Relaxed structures from a DFT study of InCl3 adsorbed on bare wurtzite ZnO(10-10)

They can include metastable forms and reference structures, such as a clean host or a free molecule. Learned potentials proposed many of the starting structures, and made any amorphous part.

A slab (Cl3InO64Zn64), relaxed in r2SCAN+rVV10 with the first 64 atoms held:
132
Lattice="12.9027 0 0 0 10.3924 0 0 0 30" pbc="T T F"
O 1.611 1.972 5
O 4.837 1.972 5
O 8.062 1.972 5
O 11.288 1.972 5
O 1.611 7.168 5
O 4.837 7.168 5
O 8.062 7.168 5
O 11.288 7.168 5
Zn 1.607 0.163 5.344
Zn 4.833 0.163 5.344
Zn 8.059 0.163 5.344
Zn 11.284 0.163 5.344
Zn 1.607 5.359 5.344
Zn 4.833 5.359 5.344
Zn 8.059 5.359 5.344
Zn 11.284 5.359 5.344
Zn 3.224 2.578 5.815
Zn 6.45 2.578 5.815
Zn 9.675 2.578 5.815
Zn 12.901 2.578 5.815
Zn 3.224 7.774 5.815
Zn 6.45 7.774 5.815
Zn 9.675 7.774 5.815
Zn 12.901 7.774 5.815
O 3.22 4.541 5.964
O 6.446 4.541 5.964
O 9.671 4.541 5.964
O 12.897 4.541 5.964
O 3.22 9.737 5.964
O 6.446 9.737 5.964
O 9.671 9.737 5.964
O 12.897 9.737 5.964
O 0.003 1.941 7.765
O 3.228 1.941 7.765
O 6.454 1.941 7.765
O 9.68 1.941 7.765
O 0.003 7.137 7.765
O 3.228 7.137 7.765
O 6.454 7.137 7.765
O 9.68 7.137 7.765
Zn -0.001 5.179 7.878
Zn 3.225 5.179 7.878
Zn 6.45 5.179 7.878
Zn 9.676 5.179 7.878
Zn -0.001 10.376 7.878
Zn 3.225 10.376 7.878
Zn 6.45 10.376 7.878
Zn 9.676 10.376 7.878
Zn 1.616 2.556 8.675
Zn 4.841 2.556 8.675
Zn 8.067 2.556 8.675
Zn 11.293 2.556 8.675
Zn 1.616 7.752 8.675
Zn 4.841 7.752 8.675
Zn 8.067 7.752 8.675
Zn 11.293 7.752 8.675
O 1.612 4.53 8.758
O 4.838 4.53 8.758
O 8.064 4.53 8.758
O 11.289 4.53 8.758
O 1.612 9.726 8.758
O 4.838 9.726 8.758
O 8.064 9.726 8.758
O 11.289 9.726 8.758
O 1.579 1.925 10.54
O 4.866 1.936 10.55
O 8.064 1.946 10.572
O 11.307 1.949 10.577
Zn 1.556 5.179 10.598
Zn 4.885 5.189 10.598
O 1.609 7.139 10.56
O 8.06 7.124 10.572
O 11.313 7.125 10.573
O 4.835 7.151 10.57
Zn 1.589 10.346 10.636
Zn 4.861 10.354 10.633
Zn 8.068 10.355 10.64
Zn 11.288 10.359 10.639
Zn 8.056 5.148 10.664
Zn 11.301 5.15 10.662
Zn 3.208 2.53 11.39
O 3.226 4.5 11.373
Zn 3.204 7.825 11.447
Zn 9.69 7.769 11.448
Zn 0.021 2.58 11.503
Zn 6.453 2.594 11.459
Zn 9.688 2.58 11.452
Zn 0.021 7.774 11.513
Zn 6.452 7.777 11.47
O 9.677 9.732 11.543
O 12.888 9.735 11.544
O 3.231 9.767 11.507
O 0.019 4.546 11.611
O 9.676 4.54 11.569
O 6.424 4.557 11.618
O 6.462 9.737 11.558
Zn 3.19 5.225 13.124
O 3.205 1.956 13.264
O 3.222 7.15 13.327
O 9.68 1.942 13.372
O 0.036 1.957 13.41
O 6.443 1.983 13.388
O 0.056 7.128 13.404
O 6.412 7.129 13.396
O 9.682 7.135 13.369
Zn 9.683 5.171 13.527
Zn 0.003 10.351 13.492
Zn 3.205 10.375 13.452
Zn 6.46 10.389 13.499
Zn 9.681 10.355 13.495
Zn 0.056 5.175 13.561
Zn 6.386 5.177 13.576
Zn 4.79 2.681 13.991
Zn 11.302 2.741 13.999
Zn 8.083 2.766 14.001
Zn 8.056 7.936 13.986
Zn 11.325 7.927 13.988
Zn 4.803 8.001 13.988
O 1.619 9.752 14.249
Zn 1.641 2.564 14.269
O 1.777 4.541 14.313
O 4.639 4.557 14.347
O 8.03 4.583 14.32
O 11.32 4.56 14.321
Zn 1.64 7.883 14.332
O 11.289 9.747 14.297
O 4.829 9.813 14.285
O 8.061 9.754 14.296
In 3.164 4.818 15.976
Cl 2.516 2.419 16.425
Cl 1.927 6.951 16.431
Cl 4.786 5.133 17.637
